Relaxed structures from a DFT study of these cases:
- N on O's site with added F near the interface of amorphous Al2O3 on amorphous InGaZnO4
- N on O's site near the interface of amorphous Al2O3 on amorphous InGaZnO4

They can include metastable forms and reference structures, such as a clean host or a free molecule. Learned potentials proposed many of the starting structures, and made any amorphous part.

A periodic cell (Al52Ga20In20NO157Zn20, charge +2, net moment 1 μB), relaxed in r2SCAN:
270
Lattice="11 0 0 0 11 0 0 0 25.6374" pbc="T T T"
O 7.566 9.483 0.241
Ga 8.305 3.749 0.299
O 0.28 9.924 0.257
In 2.579 3.953 0.498
Zn 6.943 0.259 0.684
Zn 3.545 0.548 0.679
O 5.72 7.184 0.69
Ga 5.696 5.296 1.075
O 8.977 5.333 1.071
In 3.583 7.513 1.083
In 9.409 9.1 1.051
O 5.851 3.238 1.183
In 10.955 6.15 1.159
O 1.395 7.724 1.153
O 3.845 5.379 1.361
O 9.074 2.674 1.623
Zn 10.979 2.905 1.636
O 3.337 9.831 1.614
O 3.093 2.212 1.658
O 0.413 0.983 1.758
Zn 1.459 9.645 1.855
O 0.921 4.48 2.2
O 5.836 0.308 2.382
O 9.622 7.555 2.546
O 8.785 10.622 2.471
Ga 5.786 2.14 2.585
O 6.387 5.549 2.902
Zn 8.446 5.823 2.899
Ga 10.357 0.325 3.091
O 4.284 7.708 3.097
Ga 2.821 2.04 3.445
Zn 8.83 2.898 3.509
O 0.38 9.742 3.515
In 4.261 9.897 3.498
O 1.019 6.729 3.749
O 7.127 2.144 3.871
O 4.579 2.725 3.907
Zn 4.924 4.722 3.936
Ga 1.306 4.886 3.987
Ga 10.703 8 3.987
In 7.357 10.934 4.118
O 2.916 0.392 4.198
O 9.349 4.587 4.23
Zn 2.845 7.142 4.258
In 6.034 7.345 4.262
O 1.635 3.023 4.407
O 10.095 1.498 4.5
O 6.008 9.401 4.488
O 3.176 5.212 4.603
O 7.919 6.951 5.027
Zn 1.589 10.22 5.028
O 2.93 8.853 5.125
Ga 5.684 2.412 5.498
O 8.755 10.082 5.467
O 6.145 4.245 5.614
Zn 0.099 2.961 5.678
O 10.624 8.129 5.804
O 6.553 0.887 5.945
O 0.803 4.908 5.921
In 8.32 5.074 5.926
O 5.034 6.842 6.093
In 2.75 4.047 6.394
In 9.745 0.571 6.469
O 4.107 2.342 6.603
In 8.647 8.28 6.601
Zn 0.279 6.544 6.742
O 0.808 10.768 6.735
In 3.854 8.299 6.915
Zn 2.694 0.926 7.102
O 9.671 2.671 7.057
O 1.451 2.544 7.222
Zn 5.585 5.397 7.264
O 4.111 10.382 7.325
O 9.385 6.294 7.437
O 1.732 7.683 7.601
In 6.305 10.798 7.651
N 7.364 4.411 7.757
O 7.025 8.805 7.808
Ga 0.794 9.293 7.872
O 8.41 0.39 8.119
O 3.974 4.524 8.068
In 8.033 2.483 8.548
Ga 4.365 2.682 8.553
O 10.105 9.044 8.63
O 6.02 1.83 8.655
In 0.182 3.067 8.825
O 4.209 8.268 9.037
O 3.284 1.149 9.113
Zn 8.534 5.517 9.062
O 6.019 6.021 9.151
Ga 3.846 10.184 9.231
O 1.934 9.746 9.342
O 10.896 1.136 9.566
Zn 2.245 7.6 9.554
O 9.338 3.804 9.682
In 6.316 8.134 9.656
O 5.664 10.35 9.804
In 9.345 10.871 9.947
Zn 1.609 0.521 10.089
O 1.589 3.883 10.113
Ga 4.682 5.246 10.213
O 8.315 7.073 10.235
Ga 9.995 7.9 10.15
O 4.496 3.391 10.371
O 0.493 6.914 10.366
Zn 6.042 1.201 10.549
O 8.01 1.42 10.568
O 3.216 6.379 10.707
Ga 2.865 2.994 11.219
O 9.774 9.365 11.308
In 1.303 5.412 11.623
O 2.152 1.387 11.69
In 9.049 2.724 11.781
O 3.399 9.332 11.795
O 5.471 5.896 11.88
Ga 4.257 7.49 11.919
O 5.923 8.459 11.942
Zn 7.538 6.289 11.985
O 5.183 1.203 12.237
O 10.794 3.733 12.33
O 8.223 4.565 12.415
Zn 4.998 10.3 12.412
O 2.833 4.238 12.557
O 10.152 1.093 12.754
Ga 0.979 1.184 13.073
Ga 9.811 8.925 13.107
O 8.316 7.746 13.207
Ga 2.31 9.073 13.301
Zn 4.387 4.921 13.392
O 3.299 7.293 13.45
O 0.562 8.247 13.386
O 0.491 5.608 13.582
Ga 5.927 2.035 13.659
O 7.801 2.173 13.682
Ga 6.713 8.435 13.778
O 5.912 3.849 13.935
O 1.557 10.695 13.92
O 6.258 10.189 14.05
Al 7.768 4.076 14.066
Al 0.063 4.012 14.195
O 1.018 2.525 14.275
Al 0.629 6.968 14.634
O 9.516 9.933 14.592
In 9.312 1.056 14.792
O 9.411 3.765 14.874
O 7.482 5.596 15.021
O 3.157 9.198 15.055
O 5.749 7.606 15.21
O 4.163 5.68 15.32
Al 3.679 7.485 15.295
O 5.343 1.463 15.352
O 10.209 7.224 15.618
O 1.998 6.746 15.663
Al 2.005 10.397 15.675
Al 6.185 10.928 15.661
O 3.094 3.392 15.816
Al 5.854 5.703 15.832
O 0.692 4.274 15.996
Al 1.43 2.512 16.058
Al 2.491 5.043 16.065
Al 8.638 6.492 16.081
Al 9.852 8.973 16.078
O 7.829 0.312 16.206
O 2.266 0.991 16.281
O 8.196 8.26 16.347
O 10.55 1.871 16.426
Al 4.613 2.755 16.411
O 0.499 9.641 16.361
Al 9.771 3.526 16.699
O 5.771 4.097 16.748
O 5.534 9.747 16.784
Al 6.532 8.231 16.938
O 8.923 5.119 17.194
O 8.072 2.781 17.255
O 3.966 7.646 17.276
O 6.679 6.399 17.355
Al 7.281 4.3 17.643
O 2.744 10.145 17.645
Al 7.902 1.121 17.785
O 2.52 5.209 17.833
O 4.311 1.928 17.92
Al 4.204 9.292 17.85
O 1.545 2.584 18.033
Al 2.646 1.05 18.134
Al 0.997 9.573 18.08
Al 2.752 6.865 18.343
O 10.324 3.495 18.492
O 10.198 9.088 18.54
O 6.487 0.516 18.646
O 1.389 7.937 18.554
O 9.346 0.792 18.74
Al 10.907 1.779 18.663
Al 1.175 4.3 18.656
O 6.755 8.501 18.713
O 0.903 0.203 18.818
O 0.126 5.734 18.882
Al 9.466 5.04 19.221
Al 7.215 6.788 19.156
O 7.473 4.737 19.339
O 8.955 6.83 19.315
Al 10.711 7.428 19.271
Al 5.123 1.507 19.474
O 4.554 9.335 19.631
Al 9.484 10.283 19.657
Al 6.386 9.961 19.805
O 3.346 0.878 19.874
O 3.469 6.728 19.951
O 1.896 4.236 20.348
O 0.467 1.914 20.443
O 5.958 6.388 20.351
O 5.991 2.8 20.456
O 8 10.175 20.518
Al 0.991 0.193 20.72
Al 6.156 4.622 20.799
Al 4.85 7.759 20.751
O 2.079 9.753 20.849
O 5.57 0.348 20.883
O 9.78 4.707 20.948
O 0.117 7.473 21
Al 3.768 10.471 20.953
Al 2.958 5.473 21.074
O 10.46 10.363 21.077
Al 1.309 2.995 21.488
O 6.207 8.779 21.461
O 4.39 4.578 21.651
Al 6.599 1.657 21.826
Al 0.063 5.783 21.824
Al 1.67 8.171 21.78
O 3.621 8.234 22.017
Al 7.596 9.615 22.148
O 1.831 6.279 22.166
O 8.268 2.339 22.253
O 7.195 4.857 22.307
Al 8.876 4.189 22.393
O 1.007 0.474 22.532
O 2.704 2.455 22.507
O 0.447 3.975 22.643
O 3.874 10.929 22.768
Al 4.15 3.373 22.928
Al 10.615 10.243 22.872
O 6.99 0.102 23.019
O 9.069 9.079 22.998
O 5.615 2.398 23.137
O 9.796 5.939 23.103
Al 2.476 0.853 23.312
O 0.776 8.862 23.283
O 5.033 6.44 23.64
Al 4.149 7.909 23.646
Al 6.59 5.761 23.716
Al 9.287 7.464 23.772
Al 5.354 10.828 23.758
Al 8.706 1.716 23.872
O 10.007 0.533 24.194
O 9.319 3.539 24.209
O 7.589 7.167 24.207
Al 0.105 3.943 24.336
O 5.363 9.122 24.267
O 4.067 3.484 24.698
O 2.834 8.052 24.784
O 2.147 0.541 24.974
Al 5.72 2.649 25.026
Al 1.051 8.406 25.021
O 6.7 4.605 25.102
O 5.202 0.814 25.248
O 7.509 1.956 25.189
O 1.007 5.154 25.224
O 10.276 7.673 25.241
Al 6.561 8.217 25.215
O 0.587 2.587 25.359
Al 0.443 0.754 25.51

A periodic cell (Al52Ga20In20NO157Zn20, charge +3), relaxed in r2SCAN:
270
Lattice="11 0 0 0 11 0 0 0 25.6374" pbc="T T T"
O 7.525 9.467 0.241
Ga 8.299 3.692 0.291
O 0.287 9.896 0.266
In 2.522 3.877 0.447
Zn 6.922 0.25 0.674
Zn 3.542 0.504 0.675
O 5.706 7.161 0.718
Ga 5.771 5.272 1.012
In 9.383 9.081 0.996
O 8.96 5.28 1.089
In 10.932 6.118 1.135
In 3.572 7.472 1.079
O 5.871 3.209 1.168
O 1.388 7.676 1.159
O 3.879 5.258 1.405
Zn 10.917 2.889 1.601
O 3.348 9.778 1.63
O 0.415 0.977 1.746
O 3.096 2.186 1.654
O 9.018 2.619 1.66
Zn 1.456 9.585 1.853
O 0.925 4.432 2.152
O 5.866 0.342 2.422
O 9.545 7.569 2.516
O 8.785 10.585 2.45
Ga 5.834 2.183 2.617
O 6.34 5.418 2.893
Zn 8.435 5.808 2.908
Ga 10.358 0.283 3.05
O 4.183 7.517 3.12
Zn 4.309 4.801 3.286
Ga 2.787 2.011 3.425
O 0.382 9.719 3.526
In 4.271 9.78 3.499
Zn 8.832 2.843 3.557
O 0.851 6.686 3.736
O 4.549 2.816 3.889
O 7.101 2.166 3.992
O 9.713 4.522 4.028
Ga 0.902 4.826 3.997
Ga 10.598 8.016 3.972
In 7.339 10.798 4.051
O 2.969 0.376 4.191
Zn 2.657 7.121 4.243
In 6.032 7.099 4.231
O 6.077 9.159 4.271
O 1.576 3.001 4.401
O 10.065 1.378 4.51
O 2.947 5.209 4.587
O 7.994 6.694 4.998
Zn 1.601 10.238 5.022
O 2.916 8.836 5.087
Ga 5.499 2.134 5.423
O 8.678 9.995 5.477
Zn 0.196 2.615 5.687
O 6.288 0.566 5.799
O 10.536 8.062 5.794
O 6.611 3.791 5.924
In 9.192 5.102 5.944
O 0.54 4.927 6.022
O 5.009 6.835 6.088
In 2.699 4.031 6.301
In 9.713 0.425 6.506
O 4.053 2.313 6.562
In 8.546 8.171 6.563
O 0.811 10.752 6.736
N 7.508 3.895 6.77
Zn 0.403 6.68 6.861
In 3.868 8.38 6.878
O 9.674 2.607 6.953
Zn 2.693 0.92 7.181
O 1.46 2.548 7.225
O 4.071 10.407 7.376
Zn 5.305 5.84 7.624
O 9.377 6.367 7.602
O 1.788 7.78 7.651
In 6.316 10.771 7.688
O 6.989 8.74 7.821
O 3.956 4.516 7.911
Ga 0.843 9.384 8.011
O 8.389 0.364 8.147
In 8.067 2.47 8.514
Ga 4.373 2.749 8.528
O 6.044 1.903 8.578
O 10.164 9.129 8.725
In 0.188 3.14 8.831
O 4.309 8.254 8.986
O 3.325 1.223 9.126
Zn 8.435 5.631 9.208
O 6.241 5.884 9.279
Ga 3.881 10.172 9.303
O 10.92 1.16 9.449
O 1.999 9.802 9.428
O 9.27 3.908 9.465
Zn 2.347 7.534 9.597
In 6.39 8.187 9.77
O 5.703 10.409 9.793
O 1.658 3.968 9.998
Zn 1.633 0.61 10.09
In 9.384 10.953 10.064
Ga 10.07 7.974 10.234
O 4.553 3.43 10.346
O 8.357 7.202 10.349
O 0.56 6.944 10.382
Zn 6.069 1.29 10.538
Ga 4.9 5.239 10.515
O 8.051 1.538 10.554
O 3.424 6.413 10.704
Ga 2.87 3.062 11.168
O 9.831 9.429 11.386
In 1.149 5.332 11.649
O 2.155 1.468 11.676
O 3.445 9.367 11.785
In 9.116 2.778 11.872
Ga 4.303 7.529 11.991
O 5.964 8.517 11.95
O 5.565 5.96 12.097
Zn 7.662 6.352 12.146
O 5.208 1.236 12.218
O 10.899 3.681 12.248
O 8.113 4.545 12.393
O 2.863 4.318 12.481
Zn 5.003 10.349 12.467
O 10.111 1.017 12.745
Ga 0.935 1.266 13.033
Ga 9.857 9.034 13.208
O 8.36 7.829 13.286
Ga 2.317 9.111 13.292
O 0.575 8.287 13.422
Zn 4.328 4.916 13.506
O 3.29 7.354 13.477
O 0.52 5.64 13.645
Ga 5.922 2.04 13.677
O 7.79 2.181 13.705
Ga 6.743 8.485 13.839
O 1.576 10.759 13.856
O 5.871 3.842 13.992
Al 0.04 4.008 14.085
Al 7.728 4.085 14.068
O 6.254 10.231 14.071
O 0.983 2.525 14.312
Al 0.632 7.009 14.677
O 9.533 9.973 14.72
In 9.308 1.081 14.831
O 9.408 3.779 14.839
O 7.476 5.625 15.014
O 3.174 9.264 15.052
O 5.744 7.641 15.223
O 4.149 5.728 15.348
Al 3.669 7.539 15.323
O 5.307 1.475 15.357
Al 2 10.464 15.607
O 1.999 6.798 15.714
O 10.227 7.268 15.683
Al 6.169 10.963 15.69
O 3.079 3.437 15.8
Al 5.847 5.735 15.843
O 0.661 4.286 16.037
Al 1.418 2.538 16.066
Al 2.451 5.076 16.082
Al 8.647 6.527 16.066
O 7.803 0.356 16.226
Al 9.87 9.003 16.234
O 2.277 1.023 16.282
O 0.564 9.664 16.341
Al 4.601 2.795 16.401
O 8.18 8.276 16.354
O 10.547 1.888 16.467
Al 9.814 3.583 16.674
O 5.766 4.126 16.75
O 5.541 9.77 16.805
Al 6.527 8.249 16.954
O 8.924 5.154 17.185
O 8.081 2.821 17.251
O 3.96 7.687 17.291
O 6.658 6.418 17.369
Al 7.283 4.331 17.63
O 2.78 10.205 17.698
Al 7.891 1.17 17.791
O 2.518 5.23 17.848
O 4.313 1.974 17.919
Al 4.216 9.323 17.871
O 1.549 2.596 18.041
Al 1.055 9.611 18.046
Al 2.662 1.083 18.127
Al 2.739 6.892 18.339
O 10.156 9.109 18.404
O 10.331 3.526 18.492
Al 10.894 1.795 18.631
Al 1.165 4.314 18.647
O 1.382 7.98 18.57
O 6.481 0.548 18.659
O 9.329 0.817 18.743
O 6.744 8.518 18.731
O 0.877 0.207 18.817
O 0.131 5.761 18.88
Al 9.465 5.066 19.198
Al 7.21 6.802 19.157
Al 10.706 7.451 19.243
O 7.467 4.768 19.333
O 8.954 6.861 19.307
Al 5.122 1.543 19.469
Al 9.484 10.289 19.611
O 4.562 9.362 19.656
Al 6.388 9.99 19.804
O 3.352 0.921 19.881
O 3.464 6.749 19.946
O 1.889 4.241 20.343
O 0.452 1.911 20.436
O 5.96 6.411 20.371
O 5.987 2.826 20.46
O 8.01 10.172 20.506
Al 0.979 0.195 20.7
Al 4.846 7.78 20.75
Al 6.16 4.642 20.786
O 5.578 0.376 20.894
O 9.765 4.729 20.927
O 2.096 9.772 20.859
Al 3.771 10.513 20.94
O 0.107 7.498 20.981
O 10.466 10.322 21.039
Al 2.952 5.482 21.06
Al 1.3 2.995 21.468
O 6.196 8.8 21.494
O 4.384 4.598 21.663
Al 6.595 1.678 21.812
Al 0.047 5.796 21.788
Al 1.674 8.171 21.758
O 3.61 8.198 22.028
O 1.807 6.273 22.15
Al 7.607 9.621 22.136
O 8.269 2.334 22.241
O 7.203 4.849 22.298
Al 8.889 4.174 22.372
O 0.985 0.464 22.528
O 2.686 2.456 22.515
O 0.403 3.95 22.619
Al 10.618 10.218 22.842
O 3.872 10.929 22.764
Al 4.14 3.373 22.918
O 7.014 0.107 23.035
O 9.072 9.069 22.992
O 5.606 2.393 23.138
O 9.799 5.924 23.098
Al 2.462 0.842 23.298
O 0.781 8.849 23.279
Al 4.139 7.889 23.648
Al 6.602 5.751 23.696
O 5.044 6.434 23.714
Al 5.357 10.811 23.739
Al 8.681 1.668 23.849
Al 9.284 7.449 23.752
O 9.999 0.506 24.2
O 9.308 3.511 24.218
O 7.592 7.154 24.218
Al 0.083 3.933 24.308
O 5.335 9.113 24.28
O 4.062 3.476 24.7
O 2.827 8.01 24.798
O 2.147 0.527 24.97
Al 5.705 2.612 25.012
Al 1.044 8.376 25.007
O 6.714 4.591 25.086
O 5.193 0.788 25.248
O 7.5 1.933 25.182
O 1 5.141 25.196
O 10.274 7.648 25.229
Al 6.532 8.191 25.205
O 0.589 2.579 25.347
Al 0.438 0.729 25.489

A periodic cell (Al52Ga20In20NO157Zn20, net moment 1 μB), relaxed in r2SCAN:
270
Lattice="11 0 0 0 11 0 0 0 25.6374" pbc="T T T"
O 7.449 9.456 0.216
O 0.272 9.843 0.196
Ga 8.271 3.676 0.363
In 2.478 3.789 0.476
O 5.537 7.106 0.643
Zn 3.549 0.421 0.697
Zn 7.03 0.307 0.785
In 9.336 9.048 0.912
Ga 5.694 5.195 1.099
O 9.031 5.216 1.128
In 3.482 7.367 1.143
O 5.806 3.149 1.204
In 10.932 6.107 1.222
O 1.345 7.662 1.158
O 3.797 5.164 1.501
O 2.918 2.021 1.618
Zn 10.865 2.804 1.618
O 0.323 0.886 1.69
O 8.958 2.586 1.749
O 3.274 9.746 1.733
Zn 1.357 9.549 1.854
O 0.909 4.357 2.067
O 8.694 10.619 2.257
O 5.969 0.444 2.494
O 9.363 7.638 2.473
O 6.48 5.56 2.733
Ga 5.698 2.252 2.774
Zn 8.367 5.915 2.882
Ga 10.248 0.241 2.997
O 3.861 7.309 3.243
Ga 2.646 1.91 3.42
Zn 3.873 4.752 3.453
O 0.27 9.678 3.499
O 0.445 6.587 3.624
Zn 8.76 2.802 3.66
In 4.032 9.549 3.653
O 4.249 2.79 3.799
Ga 0.664 4.611 3.899
In 7.251 10.427 3.878
O 1.153 2.707 4.13
O 6.901 2.757 4.098
Ga 10.256 8.062 4.085
O 5.901 8.918 4.114
O 9.811 4.373 4.247
Zn 2.205 7.05 4.262
O 2.891 0.331 4.437
In 5.831 6.786 4.378
O 9.84 1.226 4.497
O 2.314 5.098 4.699
O 8.811 9.345 4.899
O 7.945 6.435 4.977
O 4.931 4.96 5.117
Zn 1.397 10.125 5.077
O 2.724 8.71 5.195
Ga 5.822 3.354 5.488
O 7.199 0.416 5.737
Zn 0.296 2.165 5.781
O 10.55 7.89 5.921
In 8.966 4.769 6.113
In 9.284 0.019 6.173
Zn 3.265 1.029 6.426
O 5.406 7.227 6.437
In 2.836 4.191 6.538
In 8.412 7.878 6.502
O 4.498 2.544 6.556
O 0.386 10.709 6.589
N 7.019 4.143 6.82
O 9.86 2.927 6.945
O 1.834 2.305 6.97
In 3.831 8.371 6.986
Zn 0.332 6.654 7.132
O 0.95 4.907 7.225
O 4.298 10.502 7.182
Zn 5.741 5.582 7.388
O 9.245 6.235 7.614
In 6.475 10.897 7.612
O 1.784 7.935 7.745
O 7.28 8.92 7.878
Ga 0.827 9.545 7.971
O 8.608 0.435 8.089
O 4.151 4.647 8.142
In 8.305 2.521 8.397
O 6.297 1.972 8.548
Ga 4.618 2.822 8.526
In 0.356 3.437 8.62
O 10.261 9.214 8.871
O 4.277 8.505 9.077
Ga 3.966 10.446 9.135
O 3.605 1.351 9.19
Zn 8.328 5.655 9.267
O 6.275 6.114 9.293
O 2.058 10.126 9.255
O 10.952 1.526 9.531
O 9.285 3.979 9.54
Zn 2.372 7.81 9.681
In 6.418 8.297 9.699
O 5.814 10.517 9.713
Zn 1.735 0.975 9.852
In 9.596 0.023 9.99
O 1.86 3.915 9.992
Ga 4.872 5.34 10.31
Ga 10.116 8.03 10.324
O 4.786 3.479 10.394
O 8.419 7.263 10.398
Zn 6.238 1.337 10.525
O 8.187 1.519 10.521
O 0.649 7.059 10.482
O 3.387 6.481 10.691
Ga 3.089 3.027 11.151
O 9.885 9.518 11.452
In 9.268 2.913 11.612
In 1.4 5.381 11.583
O 2.271 1.464 11.655
O 3.425 9.364 11.825
O 5.969 8.591 11.936
O 5.571 6.012 12.006
Ga 4.327 7.563 11.975
O 10.997 3.83 12.116
Zn 7.64 6.356 12.077
O 5.313 1.269 12.201
O 8.203 4.569 12.384
Zn 5.007 10.396 12.389
O 2.995 4.28 12.477
O 10.209 1.207 12.76
Ga 1.048 1.334 13.011
Ga 9.875 9.008 13.216
O 8.369 7.817 13.298
Ga 2.329 9.127 13.312
Zn 4.452 4.979 13.424
O 3.342 7.351 13.494
O 0.608 8.283 13.475
Ga 5.991 2.074 13.679
O 0.755 5.604 13.7
O 7.843 2.22 13.787
Ga 6.743 8.509 13.782
Al 0.064 4.024 13.882
O 1.584 10.795 13.875
O 5.943 3.882 13.987
Al 7.824 4.086 14.043
O 6.267 10.248 14.059
O 1.065 2.639 14.302
Al 0.709 6.99 14.703
O 9.566 9.975 14.712
In 9.36 1.092 14.775
O 9.539 3.895 14.819
O 7.525 5.609 15.023
O 3.172 9.262 15.077
O 5.783 7.646 15.209
O 4.192 5.723 15.348
Al 3.717 7.539 15.32
O 5.343 1.484 15.353
Al 2.002 10.475 15.61
O 10.274 7.255 15.673
Al 6.21 10.968 15.671
O 3.113 3.429 15.84
Al 5.891 5.703 15.822
O 2.053 6.808 15.783
Al 1.44 2.55 16.077
Al 2.532 5.08 16.115
Al 8.696 6.511 16.054
O 7.847 0.334 16.216
Al 9.895 8.997 16.21
O 2.296 1.026 16.29
O 10.582 1.897 16.401
Al 4.635 2.78 16.407
O 0.747 4.282 16.369
O 8.225 8.254 16.373
O 0.576 9.672 16.364
Al 9.893 3.597 16.66
O 5.798 4.108 16.755
O 5.575 9.779 16.796
Al 6.551 8.237 16.932
O 8.12 2.807 17.218
O 8.953 5.146 17.194
O 4.017 7.701 17.302
O 6.672 6.408 17.361
Al 7.322 4.308 17.617
O 2.802 10.206 17.72
Al 7.934 1.158 17.769
O 4.349 1.952 17.925
O 2.636 5.233 17.887
Al 4.254 9.338 17.869
Al 2.691 1.075 18.142
O 1.569 2.54 18.099
Al 1.075 9.601 18.066
Al 2.789 6.904 18.338
O 10.181 9.086 18.429
O 10.323 3.487 18.514
Al 1.162 4.324 18.489
O 1.412 7.967 18.573
O 6.525 0.543 18.66
O 9.36 0.799 18.743
Al 10.925 1.789 18.699
O 6.766 8.509 18.719
O 0.127 5.756 18.825
O 0.882 0.178 18.858
Al 7.217 6.784 19.143
Al 9.481 5.043 19.194
Al 10.719 7.43 19.233
O 7.475 4.742 19.325
O 8.959 6.839 19.324
Al 5.159 1.525 19.475
Al 9.503 10.271 19.619
O 4.585 9.352 19.659
Al 6.412 9.972 19.801
O 3.384 0.909 19.889
O 3.474 6.761 19.967
O 1.843 4.252 20.303
O 5.967 6.39 20.36
O 0.446 1.877 20.49
O 6.009 2.804 20.477
O 8.028 10.157 20.517
Al 0.985 0.163 20.734
Al 6.164 4.623 20.791
Al 4.858 7.761 20.773
O 5.602 0.355 20.889
O 9.773 4.703 20.923
O 2.116 9.754 20.862
Al 3.794 10.499 20.949
Al 2.942 5.452 21.023
O 0.131 7.461 20.966
O 10.471 10.287 21.059
Al 1.297 3.017 21.453
O 6.215 8.774 21.484
O 4.367 4.55 21.627
Al 6.591 1.655 21.847
Al 0.058 5.769 21.788
Al 1.692 8.143 21.754
O 3.616 8.197 22.045
O 1.826 6.247 22.148
Al 7.603 9.611 22.146
O 8.267 2.319 22.259
O 7.195 4.832 22.314
Al 8.889 4.178 22.384
O 2.673 2.446 22.508
O 0.995 0.408 22.555
O 0.403 3.952 22.631
O 3.891 10.935 22.765
Al 4.13 3.362 22.93
Al 10.616 10.177 22.86
O 6.987 0.079 23.039
O 9.056 9.032 23.005
O 9.766 5.909 23.067
O 5.601 2.389 23.162
Al 2.47 0.829 23.304
O 0.777 8.798 23.262
O 5.018 6.364 23.62
Al 6.577 5.7 23.738
Al 4.111 7.819 23.667
Al 9.239 7.407 23.764
Al 5.352 10.772 23.782
Al 8.7 1.696 23.876
O 9.981 0.482 24.186
O 9.299 3.512 24.23
Al 0.077 3.928 24.331
O 7.552 7.118 24.263
O 5.292 9.063 24.263
O 4.033 3.447 24.712
O 2.799 7.932 24.813
O 2.154 0.478 24.964
Al 1.023 8.312 24.992
Al 5.679 2.577 25.064
O 6.689 4.559 25.135
O 7.507 1.926 25.203
O 0.993 5.132 25.203
O 10.255 7.595 25.208
Al 6.462 8.162 25.237
O 5.193 0.749 25.276
O 0.56 2.535 25.327
Al 0.438 0.684 25.466
